Relaxed structures from a DFT study of these cases:
- Br in place of one Ru atom in the top plane of the Ru(0001) surface
- Br in place of one Ru atom 2.1 Å below the Ru(0001) surface
- Br in place of one Ru atom 4.2 Å below the Ru(0001) surface

They can include metastable forms, forms that only their symmetry keeps from distorting, and reference structures, such as a clean host or a free molecule. Many lattices were held, and may come from another functional. Learned potentials proposed many of the starting structures, and made any amorphous part.

A slab (1 Br and 53 Ru atoms), relaxed in rev-vdW-DF2 with the first 18 atoms held:
54
Lattice="8.127 0 0 -4.0635 7.0382 0 0 0 24.2" pbc="T T F"
Ru 0 1.564 5.5
Ru 2.709 1.564 5.5
Ru 5.418 1.564 5.5
Ru -1.355 3.91 5.5
Ru 1.354 3.91 5.5
Ru 4.064 3.91 5.5
Ru -2.709 6.256 5.5
Ru 0 6.256 5.5
Ru 2.709 6.256 5.5
Ru 1.355 0.782 7.637
Ru 4.064 0.782 7.637
Ru 6.772 0.782 7.637
Ru 0 3.128 7.637
Ru 2.709 3.128 7.637
Ru 5.418 3.128 7.637
Ru -1.355 5.474 7.637
Ru 1.355 5.474 7.637
Ru 4.064 5.474 7.637
Ru -1.355 3.909 9.748
Ru -0.001 1.564 9.767
Ru 2.707 1.562 9.765
Ru 5.417 1.565 9.753
Ru 1.354 3.906 9.755
Ru 4.064 3.908 9.754
Ru -2.709 6.255 9.767
Ru -0.004 6.257 9.755
Ru 2.709 6.256 9.751
Ru 1.346 0.776 11.933
Ru 4.069 0.78 11.919
Ru 6.763 0.781 11.914
Ru -0.008 3.13 11.921
Ru 2.71 3.132 11.919
Ru 5.412 3.124 11.931
Ru -1.356 5.465 11.921
Ru 1.353 5.472 11.915
Ru 4.059 5.465 11.913
Ru 2.712 1.564 14.046
Ru -1.379 3.894 14.041
Ru 1.352 3.904 14.049
Ru -0.005 6.254 14.049
Ru -0.005 1.568 14.065
Ru 5.416 1.593 14.071
Ru 4.088 3.892 14.071
Ru -2.707 6.247 14.064
Ru 2.7 6.25 14.054
Ru 4.039 0.722 16.087
Ru 6.786 0.719 16.098
Ru 1.351 0.778 16.115
Ru 0.07 3.086 16.141
Ru 2.647 3.134 16.088
Ru 1.365 5.478 16.084
Ru 4.017 5.515 16.097
Ru -1.354 5.552 16.14
Br -1.639 3.744 17.86

A slab (1 Br and 53 Ru atoms), relaxed in rev-vdW-DF2 with the first 18 atoms held:
54
Lattice="8.127 0 0 -4.0635 7.0382 0 0 0 24.2" pbc="T T F"
Ru 0 1.564 5.5
Ru 2.709 1.564 5.5
Ru 5.418 1.564 5.5
Ru -1.355 3.91 5.5
Ru 1.354 3.91 5.5
Ru 4.064 3.91 5.5
Ru -2.709 6.256 5.5
Ru 0 6.256 5.5
Ru 2.709 6.256 5.5
Ru 1.355 0.782 7.637
Ru 4.064 0.782 7.637
Ru 6.772 0.782 7.637
Ru 0 3.128 7.637
Ru 2.709 3.128 7.637
Ru 5.418 3.128 7.637
Ru -1.355 5.474 7.637
Ru 1.355 5.474 7.637
Ru 4.064 5.474 7.637
Ru 0 1.562 9.765
Ru 2.708 1.562 9.765
Ru 5.418 1.565 9.752
Ru -1.356 3.911 9.753
Ru 1.355 3.906 9.751
Ru 4.065 3.911 9.753
Ru -2.709 6.253 9.767
Ru -0.002 6.256 9.754
Ru 2.711 6.256 9.754
Ru 1.354 0.778 11.93
Ru 4.071 0.781 11.914
Ru 6.764 0.781 11.914
Ru -0.009 3.128 11.917
Ru 2.718 3.127 11.917
Ru 5.418 3.122 11.933
Ru -1.354 5.467 11.922
Ru 1.354 5.462 11.914
Ru 4.062 5.467 11.922
Ru 1.355 3.902 14.042
Ru 0.006 6.25 14.043
Ru 2.703 6.251 14.043
Ru -0.008 1.559 14.058
Ru 2.717 1.559 14.058
Ru 5.418 1.587 14.083
Ru -1.38 3.894 14.059
Ru 4.089 3.895 14.059
Ru -2.709 6.254 14.07
Ru 4.043 0.703 16.087
Ru 6.794 0.703 16.088
Ru 1.355 0.814 16.122
Ru 0.062 3.119 16.095
Ru 2.648 3.119 16.095
Ru 1.355 5.44 16.08
Ru -1.331 5.514 16.135
Ru 4.042 5.514 16.135
Br 5.419 4.252 17.851

A slab (1 Br and 53 Ru atoms), relaxed in rev-vdW-DF2 with the first 18 atoms held:
54
Lattice="8.127 0 0 -4.0635 7.0382 0 0 0 24.2" pbc="T T F"
Ru 0 1.564 5.5
Ru 2.709 1.564 5.5
Ru 5.418 1.564 5.5
Ru -1.355 3.91 5.5
Ru 1.354 3.91 5.5
Ru 4.064 3.91 5.5
Ru -2.709 6.256 5.5
Ru 0 6.256 5.5
Ru 2.709 6.256 5.5
Ru 1.355 0.782 7.637
Ru 4.064 0.782 7.637
Ru 6.772 0.782 7.637
Ru 0 3.128 7.637
Ru 2.709 3.128 7.637
Ru 5.418 3.128 7.637
Ru -1.355 5.474 7.637
Ru 1.355 5.474 7.637
Ru 4.064 5.474 7.637
Ru -2.709 6.256 9.744
Ru 0.004 1.567 9.752
Ru 2.706 1.567 9.752
Ru 5.418 1.563 9.77
Ru -1.349 3.911 9.752
Ru 1.355 3.909 9.764
Ru 4.059 3.911 9.752
Ru 0.001 6.251 9.751
Ru 2.708 6.251 9.752
Ru 1.355 0.777 11.919
Ru 4.021 0.756 11.89
Ru 6.816 0.756 11.891
Ru -0.003 3.125 11.929
Ru 2.714 3.125 11.928
Ru 5.419 3.177 11.89
Ru -1.357 5.475 11.919
Ru 1.355 5.477 11.928
Ru 4.069 5.476 11.919
Br 5.419 1.561 13.872
Ru 0.065 1.567 14.092
Ru 2.648 1.567 14.091
Ru 1.356 3.909 14.09
Ru -1.317 3.96 14.092
Ru 4.03 3.96 14.091
Ru -0.025 6.197 14.092
Ru 2.738 6.197 14.092
Ru -2.707 6.255 14.09
Ru 0.006 3.128 16.146
Ru 2.708 3.129 16.146
Ru 1.357 5.467 16.147
Ru 1.358 0.788 16.16
Ru 4.017 0.752 16.167
Ru 6.825 0.751 16.167
Ru 5.42 3.182 16.167
Ru -1.345 5.467 16.16
Ru 4.06 5.467 16.16

A slab (1 Br and 53 Ru atoms), relaxed in rev-vdW-DF2 with the first 18 atoms held:
54
Lattice="8.127 0 0 -4.0635 7.0382 0 0 0 24.2" pbc="T T F"
Ru 0 1.564 5.5
Ru 2.709 1.564 5.5
Ru 5.418 1.564 5.5
Ru -1.355 3.91 5.5
Ru 1.354 3.91 5.5
Ru 4.064 3.91 5.5
Ru -2.709 6.256 5.5
Ru 0 6.256 5.5
Ru 2.709 6.256 5.5
Ru 1.355 0.782 7.637
Ru 4.064 0.782 7.637
Ru 6.772 0.782 7.637
Ru 0 3.128 7.637
Ru 2.709 3.128 7.637
Ru 5.418 3.128 7.637
Ru -1.355 5.474 7.637
Ru 1.355 5.474 7.637
Ru 4.064 5.474 7.637
Ru 2.709 1.512 9.727
Ru 1.31 3.936 9.727
Ru 4.108 3.936 9.727
Ru 0.008 1.569 9.766
Ru 5.41 1.569 9.767
Ru -1.355 3.907 9.761
Ru 2.709 6.247 9.766
Ru -2.712 6.258 9.761
Ru 0.003 6.258 9.761
Br 2.709 3.128 11.739
Ru 6.772 0.782 11.95
Ru 1.314 0.719 11.959
Ru 4.103 0.719 11.959
Ru -0.076 3.126 11.959
Ru 5.493 3.126 11.959
Ru -1.355 5.475 11.966
Ru 1.318 5.541 11.959
Ru 4.099 5.541 11.959
Ru 0.009 1.57 14.098
Ru 5.408 1.57 14.098
Ru -1.355 3.915 14.12
Ru 2.708 6.246 14.098
Ru -2.706 6.255 14.12
Ru -0.004 6.255 14.12
Ru 2.708 1.56 14.153
Ru 1.348 3.914 14.154
Ru 4.068 3.914 14.154
Ru 1.354 0.786 16.175
Ru 4.062 0.786 16.175
Ru 6.772 0.783 16.153
Ru 0.001 3.128 16.175
Ru 2.709 3.129 16.18
Ru 5.415 3.129 16.175
Ru -1.355 5.476 16.169
Ru 1.356 5.474 16.175
Ru 4.061 5.473 16.175
